Relaxed point defects in Zn3CdO4 (Pmn21)

Each is one defect in a periodic cell, named by the atoms that it adds and removes. Nearby atoms may have rearranged, and its site needn't be the most stable one. Unless it was free, the lattice is the bulk crystal's, which may come from another functional.

One Cd vacancy (Cd7O32Zn24, charge -1, atomic moments summing to 0.9 μB), relaxed in r2SCAN:
63
Lattice="6.6561 5.7578 -5.3383 6.6561 -5.7578 -5.3383 -6.6561 5.7578 -5.3383" pbc="T T T"
Cd 6.658 4.757 -13.361
O 3.336 6.671 -12.917
O 4.863 3.752 -12.657
O 8.454 3.751 -12.657
Cd 9.977 0.95 -10.691
Cd 3.338 0.95 -10.689
Zn 6.658 0.966 -10.709
Zn 4.997 3.801 -10.696
Zn 8.32 3.801 -10.694
Cd 3.336 6.704 -10.686
Zn 1.682 9.586 -10.684
Zn 1.637 3.832 -10.626
O 0.001 4.856 -10.573
Zn 0.001 6.777 -10.622
O 0.001 10.591 -10.261
O 6.658 4.83 -10.248
O 1.551 1.975 -9.972
O 5.114 1.984 -9.963
O 8.202 1.984 -9.963
O 3.338 4.619 -9.985
O 1.564 7.764 -9.974
Zn 3.334 -1.028 -8.019
Zn 9.982 -1.027 -8.018
Zn -1.636 1.968 -8.001
Zn 1.638 1.969 -8
Zn 4.971 1.954 -8.002
Zn 8.343 1.953 -8.002
Zn -3.233 4.736 -8.011
Zn 3.234 4.735 -8.012
Cd 6.657 4.806 -8.02
Zn -1.626 7.627 -7.997
Zn 1.631 7.627 -7.998
Cd 6.657 -0.914 -7.798
O 3.322 0.912 -7.579
O -3.329 6.664 -7.58
O 3.333 6.664 -7.58
O 4.828 -2.029 -7.289
O 8.488 -2.028 -7.288
O 0.001 1.084 -7.333
O 6.658 1.247 -7.295
O 4.844 3.802 -7.317
O 8.471 3.802 -7.317
O 0.003 6.963 -7.266
O -1.823 3.714 -7.247
O 1.825 3.714 -7.245
Zn 0.002 1.011 -5.358
Zn 6.657 -4.739 -5.349
Zn 5.021 -1.926 -5.289
Cd 3.323 0.948 -5.348
Zn 4.975 3.828 -5.346
Zn -1.587 3.859 -5.35
Zn 1.589 3.859 -5.349
O -3.308 4.624 -4.652
O 3.309 4.625 -4.652
O 0 4.848 -4.717
O 5.107 -3.782 -4.635
O 3.322 -1.138 -4.646
O -1.536 1.989 -4.646
O 1.538 1.989 -4.645
O 5.095 2.007 -4.635
Zn -1.674 1.934 -2.685
Zn 1.678 1.935 -2.684
O 0.002 1.13 -1.985

One interstitial Cd atom (Cd9O32Zn24, charge +2), loosely relaxed in r2SCAN:
65
Lattice="6.6561 5.7578 -5.3383 6.6561 -5.7578 -5.3383 -6.6561 5.7578 -5.3383" pbc="T T T"
Cd 6.655 4.779 -13.344
O 3.211 6.595 -12.824
O 4.828 3.846 -12.635
O 8.482 3.847 -12.634
Zn 1.797 3.796 -10.906
Cd 3.341 0.937 -10.733
Cd 9.968 0.938 -10.732
Zn 4.987 3.844 -10.682
Zn 8.32 3.844 -10.682
Zn -0.001 6.744 -10.666
Zn 1.639 9.567 -10.687
Cd 3.261 6.662 -10.59
O -0.004 4.765 -10.526
Zn 6.653 1.221 -10.433
O 6.653 4.829 -10.27
O -0.001 10.571 -10.222
O 1.538 1.974 -9.957
O 3.294 4.573 -9.982
O 5.017 2.039 -9.904
O 8.289 2.039 -9.904
O 1.51 7.755 -9.948
Cd -0.004 3.283 -8.923
Zn 3.353 -1.035 -8.096
Zn 9.958 -1.035 -8.096
Cd 6.655 -0.926 -7.966
Zn -3.272 4.699 -8.024
Zn 3.27 4.699 -8.022
Cd 6.656 4.746 -8.048
Zn -1.711 7.792 -8.006
Zn 1.708 7.792 -8.005
Zn -1.851 1.748 -7.897
Zn 1.848 1.746 -7.901
Zn 4.992 1.968 -7.942
Zn 8.316 1.968 -7.942
O -3.287 6.643 -7.607
O 3.284 6.643 -7.606
O 4.874 -2.082 -7.477
O 8.438 -2.081 -7.475
O 3.442 0.836 -7.486
O -0.002 1.173 -7.404
O 6.654 1.153 -7.314
O -1.674 3.726 -7.331
O 1.673 3.723 -7.331
O 4.833 3.798 -7.299
O 8.478 3.798 -7.299
Cd 0.002 5.233 -7.208
O -0.002 7.281 -7.128
Zn 4.852 -1.968 -5.571
Zn 6.655 -4.837 -5.408
Zn -0.001 0.979 -5.409
Cd 3.391 0.903 -5.253
Zn -1.682 3.758 -5.272
Zn 1.681 3.757 -5.272
Zn 5.015 3.809 -5.348
O -0.001 4.892 -4.926
O -1.55 1.922 -4.697
O 1.548 1.922 -4.696
O -3.331 4.625 -4.712
O 3.328 4.625 -4.712
O 5.115 -3.786 -4.619
O 3.358 -1.187 -4.645
O 5.143 1.996 -4.611
Zn -1.662 1.819 -2.731
Zn 1.661 1.82 -2.731
O -0.001 1.072 -2.007

O in place of one Cd atom (Cd7O33Zn24, charge -1, atomic moments summing to 0.9 μB), loosely relaxed in r2SCAN:
64
Lattice="6.6561 5.7578 -5.3383 6.6561 -5.7578 -5.3383 -6.6561 5.7578 -5.3383" pbc="T T T"
Cd 6.659 4.776 -13.385
O 3.359 6.658 -12.927
O 4.898 3.697 -12.652
O 8.43 3.741 -12.63
Cd 10.004 0.914 -10.658
Zn 4.989 3.806 -10.673
Zn 8.316 3.808 -10.656
Cd 3.345 6.693 -10.72
Zn 1.662 9.572 -10.718
Cd 3.3 0.902 -10.643
Zn 1.639 3.819 -10.614
O -0.001 4.833 -10.607
Zn -0.022 6.753 -10.587
Zn 6.661 0.927 -10.422
O 6.65 4.818 -10.258
O -0.009 10.576 -10.265
O 1.531 1.975 -9.956
O 5.1 1.969 -9.989
O 8.227 1.98 -9.953
O 3.336 4.62 -9.992
O 1.554 7.748 -9.963
Zn -1.97 7.729 -8.127
Zn 1.945 7.735 -8.071
Zn 3.333 -1.024 -8.014
Zn 9.988 -1.024 -8.012
Zn 4.966 1.946 -7.991
Zn 8.358 1.937 -7.974
Zn -1.609 2.01 -7.981
Zn 1.602 2.026 -7.989
Zn -3.23 4.72 -7.999
Zn 3.235 4.72 -8.007
Cd 6.671 4.808 -8.027
O -0.474 6.327 -7.985
Cd 6.656 -0.942 -7.733
O 3.308 0.91 -7.631
O -3.437 6.636 -7.528
O 3.438 6.635 -7.544
O 4.871 3.792 -7.356
O 4.801 -2.041 -7.268
O 8.515 -2.039 -7.277
O 0.003 1.071 -7.322
O 6.656 1.233 -7.297
O 8.455 3.784 -7.329
O -1.788 3.748 -7.245
O 1.801 3.752 -7.241
O 0.434 6.77 -7.09
Cd 3.261 0.926 -5.428
Zn -0.015 1.003 -5.357
Zn 4.968 3.837 -5.407
Zn 6.652 -4.75 -5.335
Zn 5.011 -1.934 -5.262
Zn -1.599 3.835 -5.349
Zn 1.592 3.835 -5.349
O 5.039 2.006 -4.692
O -0.005 4.807 -4.658
O 5.115 -3.783 -4.613
O 3.317 -1.124 -4.641
O -1.543 1.974 -4.635
O 1.522 1.972 -4.632
O -3.334 4.578 -4.636
O 3.322 4.597 -4.635
Zn -1.621 1.943 -2.679
Zn 1.622 1.941 -2.678
O 0 1.118 -1.961

O in place of one Cd atom (Cd7O33Zn24, charge +1, atomic moments summing to 0.9 μB), loosely relaxed in r2SCAN:
64
Lattice="6.6561 5.7578 -5.3383 6.6561 -5.7578 -5.3383 -6.6561 5.7578 -5.3383" pbc="T T T"
Zn 3.397 4.738 -13.358
Cd 6.65 4.852 -13.406
O 3.41 6.726 -12.962
O 4.949 3.701 -12.661
O 8.398 3.762 -12.669
Cd 10.033 0.928 -10.669
Cd 3.299 0.954 -10.667
Zn 5.031 3.805 -10.684
Zn 8.301 3.809 -10.695
Cd 3.321 6.657 -10.745
Zn 0 6.773 -10.672
Zn 1.661 9.581 -10.725
Zn 1.66 3.831 -10.633
O 0.008 4.849 -10.626
Zn 6.644 0.877 -10.51
O 0.013 10.608 -10.291
O 6.67 4.834 -10.229
O 8.195 1.949 -10.063
O 1.533 1.999 -9.952
O 5.123 1.962 -10.01
O 3.362 4.608 -9.994
O 1.557 7.748 -9.983
Zn 8.363 1.933 -8.074
Zn -1.811 7.665 -8.055
Zn 1.982 7.813 -8.126
Zn 3.314 -0.981 -8.033
Zn 4.987 1.95 -8.032
Zn -1.586 1.972 -8.036
Zn 1.645 2.017 -7.999
Zn 3.286 4.725 -8.033
Cd 6.684 4.797 -7.996
O -0.451 4.959 -7.76
Cd 6.68 -0.939 -7.73
O 3.313 0.94 -7.613
O 3.375 6.646 -7.561
O -3.417 6.683 -7.552
O 4.792 -2.032 -7.346
O 8.556 -1.998 -7.284
O 0.004 1.157 -7.306
O 6.684 1.247 -7.343
O 4.861 3.779 -7.33
O 8.533 3.754 -7.345
O -1.596 4.109 -7.263
O 1.847 3.761 -7.22
O -0.491 6.262 -7.211
Zn 6.661 -4.712 -5.362
Zn 5.006 -1.91 -5.352
Cd 3.319 0.958 -5.393
Zn 5.011 3.811 -5.368
Zn 0.005 1.004 -5.334
Zn 1.645 3.839 -5.302
Zn -1.586 3.868 -5.176
O 3.321 -1.136 -4.682
O -1.572 1.985 -4.695
O -3.326 4.606 -4.673
O 5.123 -3.725 -4.627
O 1.548 1.979 -4.641
O 5.112 1.981 -4.634
O 3.362 4.609 -4.642
O 0.044 4.782 -4.642
Zn 3.303 -0.936 -2.748
Zn -1.632 1.924 -2.713
Zn 1.635 1.982 -2.682
O -0.001 1.133 -1.991

O in place of one Zn atom (Cd8O33Zn23, charge -2), loosely relaxed in r2SCAN:
64
Lattice="6.6561 5.7578 -5.3383 6.6561 -5.7578 -5.3383 -6.6561 5.7578 -5.3383" pbc="T T T"
Zn 3.404 4.772 -13.28
Cd 6.717 4.84 -13.344
O 3.269 6.671 -12.776
O 4.942 3.743 -12.641
O 8.425 3.704 -12.633
Cd 9.877 0.756 -10.931
Zn 6.68 0.931 -10.788
O 1.585 2.001 -10.739
Zn 5.044 3.785 -10.693
Zn 8.34 3.77 -10.663
Zn 1.656 3.895 -10.738
Zn 1.643 9.567 -10.722
Zn -0.052 1.056 -10.628
Zn -0.053 6.734 -10.609
Cd 3.322 6.724 -10.552
Cd 3.345 0.933 -10.349
O 6.691 4.853 -10.282
O -0.017 4.803 -10.189
O 0.022 10.614 -10.215
O 8.229 1.923 -10.009
O 5.226 1.99 -9.956
O 3.36 4.576 -9.993
O 1.487 7.759 -9.982
Zn -1.882 1.972 -8.091
Zn 3.336 -1.122 -8.002
Cd 6.58 -0.865 -7.964
Zn 5.061 1.935 -7.98
Zn 8.34 1.916 -8.039
O 0.64 2.002 -8.025
Cd 0.176 4.392 -7.966
Zn 3.391 4.734 -8.041
Cd 6.682 4.798 -8.048
Zn -1.693 7.628 -7.999
Zn 1.6 7.612 -8.014
O 3.384 6.768 -7.804
O 3.582 0.754 -7.646
O 8.42 -1.846 -7.396
O -3.284 6.666 -7.413
O -0.039 6.772 -7.397
O -1.84 3.77 -7.342
O 4.916 3.764 -7.288
O 8.459 3.763 -7.349
O 4.897 -2.022 -7.24
O -0.303 1.109 -7.216
O 6.719 1.181 -7.238
O 1.951 4.615 -6.832
Cd 3.234 0.995 -5.53
Zn -1.66 3.828 -5.392
Zn 4.963 -1.96 -5.283
Zn 0.074 1.063 -5.252
Zn 5.035 3.795 -5.306
Zn 1.7 3.805 -5.127
O -0.062 4.82 -4.812
O 4.943 -3.848 -4.698
O 3.303 -1.086 -4.66
O -1.511 2.015 -4.673
O 5.038 1.951 -4.643
O -3.343 4.526 -4.642
O 1.59 1.98 -4.479
O 3.455 4.62 -4.526
Zn 3.329 -0.919 -2.681
Zn -1.604 1.983 -2.709
Zn 1.7 1.938 -2.326
O -0.068 1.059 -2.018

O in place of one Zn atom (Cd8O33Zn23, charge -1, atomic moments summing to 0.9 μB), loosely relaxed in r2SCAN:
64
Lattice="6.6561 5.7578 -5.3383 6.6561 -5.7578 -5.3383 -6.6561 5.7578 -5.3383" pbc="T T T"
Cd 6.73 4.761 -13.39
Zn 3.359 4.745 -13.306
O 3.288 6.658 -12.826
O 4.932 3.773 -12.667
O 8.457 3.72 -12.626
Cd 9.94 0.847 -10.823
Zn 6.661 0.974 -10.738
Zn 1.645 3.825 -10.684
Zn 5.018 3.807 -10.71
Zn 8.356 3.801 -10.657
Zn 1.647 9.573 -10.725
Cd 3.288 6.711 -10.603
Cd 3.3 0.957 -10.355
O -0.021 4.845 -10.252
O 6.684 4.846 -10.284
O 1.477 2.001 -10.188
O -0.003 10.603 -10.244
O 5.187 2.015 -9.982
O 8.228 1.953 -10.005
O 3.349 4.6 -10.013
O 1.498 7.769 -9.963
Zn -1.887 2.009 -8.076
Zn 3.373 -1.131 -8.027
Zn 5.074 1.948 -8.009
Zn 8.345 1.93 -8.04
Cd 0.08 4.651 -8.034
Zn 3.374 4.69 -8.048
Cd 6.689 4.787 -8.041
Zn -3.324 4.854 -8.007
Zn -1.707 7.648 -7.989
Zn 1.64 7.635 -8.004
Cd 6.61 -0.899 -7.932
O 0.774 2.005 -7.821
O 3.632 0.732 -7.662
O 3.363 6.691 -7.69
O -3.317 6.696 -7.377
O -0.024 6.833 -7.359
O 4.909 -2.074 -7.263
O 8.435 -1.947 -7.328
O -0.226 1.124 -7.271
O 6.731 1.173 -7.267
O -1.811 3.792 -7.33
O 4.928 3.767 -7.291
O 8.475 3.768 -7.346
O 1.874 4.166 -7.055
Cd 3.254 1.002 -5.575
Zn 6.6 -4.732 -5.37
Zn -1.646 3.839 -5.369
Zn 4.967 -1.932 -5.309
Zn 6.602 1.026 -5.302
Zn 4.994 3.797 -5.316
Zn 0.043 1.025 -5.216
Zn 1.661 3.831 -5.207
O -0.038 4.841 -4.81
O 5.013 -3.803 -4.663
O -1.536 1.994 -4.68
O -3.339 4.537 -4.662
O 3.318 -1.063 -4.644
O 1.582 1.978 -4.557
O 5.03 1.964 -4.625
O 3.382 4.632 -4.573
Zn -1.632 1.921 -2.705
Zn 1.718 1.929 -2.545
O 0 1.088 -2.028

O in place of one Zn atom (Cd8O33Zn23, charge +1, atomic moments summing to 0.9 μB), loosely relaxed in r2SCAN:
64
Lattice="6.6561 5.7578 -5.3383 6.6561 -5.7578 -5.3383 -6.6561 5.7578 -5.3383" pbc="T T T"
Cd 6.655 4.807 -13.452
O 3.369 6.669 -12.982
O 4.887 3.772 -12.63
O 8.422 3.772 -12.631
Cd 3.217 0.948 -10.658
Cd 10.092 0.948 -10.658
Zn 6.655 1.033 -10.692
Zn 5.036 3.807 -10.666
Zn 8.273 3.806 -10.667
Zn 1.622 3.935 -10.741
Cd 3.33 6.633 -10.722
Zn 1.693 9.505 -10.678
O -0.002 1.425 -10.392
O -0.002 4.897 -10.257
O -0.003 10.341 -10.277
O 6.655 4.791 -10.114
O 5.046 1.945 -10.009
O 8.263 1.944 -10.009
O 3.303 4.547 -9.992
O 1.589 7.679 -9.955
O 1.199 2.08 -9.889
Cd 6.654 -0.933 -8.054
Zn 3.294 -1.042 -8.036
Zn 10.016 -1.042 -8.036
Zn 4.976 1.921 -8.043
Zn 8.334 1.922 -8.043
Zn 3.328 4.738 -8.016
Cd -0.002 4.866 -8.028
Zn -1.689 7.694 -7.98
Zn 1.686 7.693 -7.98
Zn -1.619 1.914 -7.805
Zn 1.617 1.914 -7.806
Cd 6.655 4.792 -7.812
O 3.285 0.911 -7.643
O -3.351 6.667 -7.527
O 3.349 6.667 -7.527
O 4.867 -1.983 -7.328
O 8.443 -1.982 -7.328
O 6.655 1.143 -7.338
O 4.825 3.719 -7.305
O 8.485 3.719 -7.306
O -1.76 3.779 -7.335
O 1.757 3.779 -7.336
O -0.002 6.92 -7.317
O -0.001 1.047 -7.21
Zn 5.03 -1.824 -5.403
Cd 3.321 0.874 -5.383
Zn 6.653 1.076 -5.359
Zn -1.659 3.848 -5.359
Zn 1.654 3.85 -5.36
Zn 4.958 3.747 -5.34
Zn -0.001 0.953 -5.195
O -0.003 4.85 -4.926
O 3.349 -1.21 -4.654
O -1.593 2 -4.703
O 1.589 2.002 -4.703
O -3.338 4.633 -4.667
O 3.334 4.632 -4.667
O 5.062 1.921 -4.617
O 5.453 -3.679 -4.549
Zn 3.326 -1.02 -2.678
Zn -1.701 1.95 -2.721
Zn 1.699 1.951 -2.721
O -0.001 1.173 -2.295

Cd in place of one O atom (Cd9O31Zn24, charge +2), relaxed in r2SCAN:
64
Lattice="6.6561 5.7578 -5.3383 6.6561 -5.7578 -5.3383 -6.6561 5.7578 -5.3383" pbc="T T T"
Zn 3.363 4.725 -13.347
Cd 6.651 5.145 -13.305
O 3.27 6.639 -12.891
O 4.959 3.841 -12.657
O 8.343 3.84 -12.659
Cd 3.398 0.888 -10.799
Cd 9.906 0.89 -10.799
Zn 6.653 1.025 -10.679
Zn 4.996 3.801 -10.686
Zn 8.302 3.801 -10.689
Zn 1.643 3.855 -10.74
Cd 3.314 6.683 -10.663
Zn 1.664 9.563 -10.604
O -0.005 4.841 -10.283
O -0.004 10.617 -10.265
O 1.569 1.961 -10.166
O 5.087 1.966 -9.98
O 8.217 1.967 -9.978
O 3.312 4.583 -9.996
O 6.65 4.675 -10.002
O 1.543 7.731 -9.97
Zn -2.022 1.971 -8.318
Zn 2.015 1.971 -8.315
Cd -0.003 4.884 -8.083
Zn 3.283 -1.033 -8.009
Cd 6.652 -0.918 -8.047
Zn 5.004 1.913 -8.022
Zn 8.302 1.914 -8.02
Zn -3.287 4.718 -8.039
Zn 3.282 4.719 -8.039
Zn -1.612 7.768 -8.015
Zn 1.606 7.766 -8.016
Cd 6.652 4.519 -7.719
O -3.276 6.662 -7.663
O 3.271 6.663 -7.664
O 3.379 0.881 -7.552
O 4.868 -1.975 -7.359
O 8.436 -1.976 -7.359
O 6.653 1.146 -7.322
O -1.702 3.651 -7.33
O 1.696 3.651 -7.328
O -0.003 6.892 -7.303
O 4.735 3.706 -7.238
O 8.571 3.707 -7.237
Cd -0.003 1.833 -6.662
Zn 6.654 -4.763 -5.475
Zn 5.001 -1.902 -5.402
Zn 6.652 1.031 -5.357
Cd 3.334 0.924 -5.324
Zn 4.983 3.806 -5.268
Zn -1.691 3.867 -5.318
Zn 1.683 3.867 -5.316
O -0.004 4.825 -4.947
O 5.08 -3.797 -4.831
O 3.332 -1.176 -4.659
O -1.492 1.973 -4.698
O 1.482 1.972 -4.698
O 5.105 1.975 -4.632
O -3.328 4.628 -4.639
O 3.319 4.628 -4.639
Zn -0.005 0.756 -4.285
Zn -1.778 1.972 -2.645
Zn 1.773 1.97 -2.644
O -0.003 1.06 -2.191

Cd in place of one O atom (Cd9O31Zn24, charge +4), loosely relaxed in r2SCAN:
64
Lattice="6.6561 5.7578 -5.3383 6.6561 -5.7578 -5.3383 -6.6561 5.7578 -5.3383" pbc="T T T"
Zn 3.37 4.791 -13.332
Cd 6.612 4.811 -13.331
O 3.339 6.695 -13.01
O 4.844 3.755 -12.686
O 8.392 3.819 -12.628
Cd 3.424 0.913 -10.847
Zn 1.639 3.854 -10.837
Cd 3.296 6.839 -10.812
Zn 6.629 1.026 -10.701
Zn 5.012 3.845 -10.734
Zn 8.253 3.773 -10.676
Zn 0.008 6.889 -10.675
Cd 9.98 0.956 -10.64
Zn 1.672 9.592 -10.625
O -0.022 4.863 -10.378
O 1.598 2.002 -10.196
O 3.287 4.681 -10.156
O 6.636 4.863 -10.231
O 0.039 10.654 -10.229
O 5.078 2.036 -10.025
O 8.17 1.953 -9.996
O 1.549 7.768 -9.926
Zn 1.592 1.467 -8.402
Zn 3.628 5.104 -8.359
Cd -0.21 4.933 -8.206
Zn 4.994 1.964 -8.109
Zn 8.326 1.958 -8.057
Zn 3.271 -1.012 -8.011
Zn -1.638 1.941 -8.02
Cd 6.673 4.742 -8.02
Zn -1.655 7.712 -8.043
Zn 1.667 7.745 -7.975
Zn -3.334 4.613 -7.938
Cd 6.431 -0.754 -7.728
O -3.299 6.609 -7.728
O 8.353 -1.973 -7.558
O 3.272 1.038 -7.478
O 3.325 6.747 -7.531
O 4.766 -1.999 -7.274
O 0.064 1.19 -7.335
O 6.624 1.327 -7.288
O -1.707 3.752 -7.255
O 4.641 3.812 -7.312
O 0.001 6.872 -7.338
O 8.413 3.742 -7.244
Cd 2.718 3.064 -6.44
Zn 6.643 -4.743 -5.487
Zn 0.004 1.023 -5.353
Zn 4.97 -2.063 -5.337
Zn -1.677 3.834 -5.278
Zn 5.122 3.892 -5.261
Cd 3.418 0.647 -5.108
O 1.62 2.029 -4.761
O -1.543 1.98 -4.666
O 5.047 2.029 -4.688
O 3.265 4.554 -4.741
O -0.149 4.936 -4.702
O 5.167 -3.844 -4.63
O 3.311 -1.368 -4.559
O -3.344 4.685 -4.622
Zn 1.402 3.957 -4.337
Zn 1.684 1.818 -2.651
Zn -1.669 1.996 -2.717
O -0.024 1.099 -2.099

Cd in place of one O atom (Cd9O31Zn24, charge +3, atomic moments summing to 0.7 μB), relaxed in r2SCAN:
64
Lattice="6.6561 5.7578 -5.3383 6.6561 -5.7578 -5.3383 -6.6561 5.7578 -5.3383" pbc="T T T"
Cd 6.653 4.98 -13.358
Zn 3.346 4.729 -13.348
O 3.289 6.638 -12.874
O 4.934 3.843 -12.635
O 8.37 3.843 -12.632
Cd 3.387 0.895 -10.809
Cd 9.917 0.894 -10.809
Zn 1.63 3.852 -10.76
Zn 6.652 1.03 -10.668
Zn 4.985 3.791 -10.661
Zn 8.317 3.79 -10.657
Cd 3.301 6.67 -10.643
Zn 1.67 9.553 -10.624
O -0.005 4.845 -10.288
O -0.004 10.61 -10.271
O 1.554 1.962 -10.147
O 5.078 1.956 -9.968
O 8.227 1.954 -9.967
O 3.293 4.566 -9.987
O 6.651 4.675 -10.034
O 1.539 7.737 -9.96
Zn -2.106 2.033 -8.342
Zn 2.099 2.03 -8.34
Cd -0.002 4.933 -8.097
Zn 3.301 -1.03 -8.009
Cd 6.652 -0.913 -8.046
Zn 5.006 1.899 -8.013
Zn 8.3 1.898 -8.012
Zn -3.285 4.721 -8.038
Zn 3.28 4.721 -8.038
Zn -1.624 7.767 -8.01
Zn 1.617 7.768 -8.009
Cd 6.653 4.502 -7.741
O -3.277 6.661 -7.672
O 3.27 6.66 -7.671
O 3.362 0.879 -7.535
O 4.874 -1.989 -7.374
O 8.43 -1.989 -7.374
O 6.653 1.146 -7.315
O -1.663 3.639 -7.316
O 1.658 3.637 -7.316
O 8.578 3.702 -7.25
O -0.004 6.925 -7.291
O 4.729 3.702 -7.249
Cd -0.004 1.976 -6.636
Zn 6.654 -4.77 -5.482
Zn 5.017 -1.906 -5.422
Zn 6.652 1.035 -5.353
Cd 3.346 0.912 -5.304
Zn 4.978 3.796 -5.284
Zn -1.703 3.89 -5.286
Zn 1.693 3.889 -5.285
O -0.005 4.828 -4.947
O 5.095 -3.797 -4.811
O -1.486 1.972 -4.731
O 1.474 1.97 -4.731
O 3.354 -1.192 -4.649
O 5.109 1.979 -4.622
O -3.343 4.638 -4.637
O 3.333 4.637 -4.638
Zn -0.007 0.748 -4.298
Zn -1.772 1.959 -2.654
Zn 1.763 1.958 -2.653
O -0.004 1.043 -2.2

Zn in place of one O atom (Cd8O31Zn25, charge +2), relaxed in r2SCAN:
64
Lattice="6.6561 5.7578 -5.3383 6.6561 -5.7578 -5.3383 -6.6561 5.7578 -5.3383" pbc="T T T"
Cd 6.67 4.817 -13.387
O 3.314 6.649 -13.081
O 4.88 3.71 -12.786
O 8.394 3.753 -12.621
Cd 3.302 6.874 -10.884
Zn 1.628 3.831 -10.832
Zn 5.047 3.79 -10.83
Zn 6.625 1.009 -10.725
Cd 9.975 0.958 -10.654
Zn 8.293 3.818 -10.656
Zn 1.651 9.577 -10.674
Cd 3.338 0.919 -10.633
Zn 0 6.772 -10.596
O 3.339 4.695 -10.31
O -0.02 10.605 -10.29
O 0.034 4.829 -10.212
O 6.614 4.82 -10.2
O 1.538 2.039 -10.046
O 5.103 2.03 -9.999
O 8.167 1.966 -10.016
O 1.552 7.753 -9.955
Zn 3.62 5.124 -8.513
Zn 1.6 1.941 -8.097
Zn 4.935 1.978 -8.057
Zn 8.291 1.96 -8.072
Zn 3.267 -1.029 -7.999
Zn 10.008 -1.039 -8.038
Zn -1.655 1.957 -8.028
Zn -3.259 4.707 -7.985
Cd 6.656 4.748 -7.976
Zn -1.638 7.571 -8.014
Zn 1.644 7.685 -7.991
Cd 0.336 4.59 -7.911
Cd 6.47 -0.743 -7.769
O 3.269 0.962 -7.606
O 3.356 6.73 -7.56
O 8.345 -1.989 -7.549
O -3.306 6.63 -7.512
O 0.025 6.735 -7.356
O 0 1.128 -7.333
O -1.664 3.784 -7.311
O 4.597 3.835 -7.318
O 8.467 3.76 -7.301
O 4.802 -1.966 -7.22
O 6.606 1.333 -7.243
Zn 2.632 3.802 -6.672
Zn 6.639 -4.729 -5.375
Cd 3.315 0.867 -5.364
Zn -0.036 0.977 -5.359
Zn -1.69 3.833 -5.34
Zn 5.067 3.775 -5.278
Zn 4.998 -1.934 -5.245
O 3.19 4.5 -4.86
O -0.144 4.909 -4.699
O 5.109 -3.791 -4.64
O 3.306 -1.167 -4.611
O 1.533 1.883 -4.596
O -1.559 1.986 -4.644
O 5.06 1.959 -4.648
O -3.355 4.604 -4.624
Zn 1.332 3.762 -4.474
Zn -1.642 2.031 -2.674
Zn 1.685 1.77 -2.592
O -0.043 1.088 -2

Zn in place of one O atom (Cd8O31Zn25, charge +4), loosely relaxed in r2SCAN:
64
Lattice="6.6561 5.7578 -5.3383 6.6561 -5.7578 -5.3383 -6.6561 5.7578 -5.3383" pbc="T T T"
Cd 6.628 4.844 -13.296
O 3.317 6.687 -13.002
O 4.84 3.774 -12.704
O 8.403 3.818 -12.618
Cd 3.382 0.947 -10.859
Zn 1.635 3.873 -10.855
Cd 3.316 6.833 -10.791
Cd 9.962 0.939 -10.668
Zn 6.598 1.041 -10.718
Zn 8.227 3.748 -10.667
Zn 4.991 3.875 -10.745
Zn 1.694 9.595 -10.611
O -0.04 4.87 -10.376
O 6.636 4.881 -10.229
O 0.092 10.693 -10.201
O 1.6 2.05 -10.127
O 3.273 4.688 -10.133
O 8.155 1.924 -10
O 5.055 2.059 -10.035
O 1.536 7.766 -9.94
Zn 1.618 1.594 -8.294
Zn 3.545 5.028 -8.3
Cd -0.233 4.928 -8.198
Zn 8.309 1.949 -8.057
Zn 4.974 1.959 -8.122
Zn -1.672 7.734 -8.069
Zn 3.271 -0.985 -7.993
Zn 10.006 -0.971 -8.035
Zn -1.667 1.937 -8.038
Cd 6.625 4.748 -8.016
Zn 1.657 7.743 -7.987
Zn -3.368 4.592 -7.903
Cd 6.457 -0.775 -7.772
O -3.312 6.605 -7.76
O 8.353 -1.977 -7.581
O 3.315 6.736 -7.556
O 3.267 1.122 -7.372
O -0.025 6.887 -7.359
O 4.77 -1.988 -7.28
O 0.034 1.209 -7.344
O 6.602 1.311 -7.303
O -1.732 3.745 -7.248
O 8.362 3.739 -7.235
O 4.553 3.761 -7.244
Zn 3.123 2.862 -6.142
Zn 6.684 -4.704 -5.47
Zn 0.043 1.054 -5.377
Zn 6.646 1.137 -5.354
Zn 4.983 -2.09 -5.347
Zn -1.688 3.835 -5.273
Zn 5.194 3.956 -5.232
Cd 3.424 0.522 -5.062
O 1.72 2.066 -4.873
O 3.283 4.513 -4.79
O -1.511 1.987 -4.659
O 4.987 2.05 -4.74
O -0.159 4.946 -4.732
O 5.151 -3.875 -4.648
O -3.337 4.72 -4.605
O 3.305 -1.465 -4.522
Zn 1.406 3.975 -4.513
Zn 1.683 1.849 -2.714
Zn -1.674 1.99 -2.711
O -0.004 1.109 -2.097
